Relaxed crystal structures

CoAs (P63/mmc), relaxed in r2SCAN+rVV10:
{"group": "P6_3/mmc", "cell": {"a": 3.519, "c": 4.97}, "sites": [["Co", "2a", 0, 0, 0], ["As", "2c", "1/3", "2/3", 0.25]]}

PdAs (P63/mmc), relaxed in r2SCAN+rVV10:
{"group": "P6_3/mmc", "cell": {"a": 3.764, "c": 5.617}, "sites": [["Pd", "2a", 0, 0, 0], ["As", "2c", "1/3", "2/3", 0.25]]}

MoAs (I41md), relaxed in r2SCAN+rVV10:
{"group": "I4_1md", "cell": {"a": 3.336, "c": 11.544}, "sites": [["Mo", "4a", 0, 0, 0], ["As", "4a", 0, 0, 0.4179]]}

HfAs (P63/mmc), relaxed in r2SCAN+rVV10:
{"group": "P6_3/mmc", "cell": {"a": 3.779, "c": 6.466}, "sites": [["Hf", "2a", 0, 0, 0], ["As", "2c", "1/3", "2/3", 0.25]]}

CuAs (P63/mmc), relaxed in r2SCAN+rVV10:
{"group": "P6_3/mmc", "cell": {"a": 3.817, "c": 4.947}, "sites": [["Cu", "2a", 0, 0, 0], ["As", "2c", "1/3", "2/3", 0.25]]}
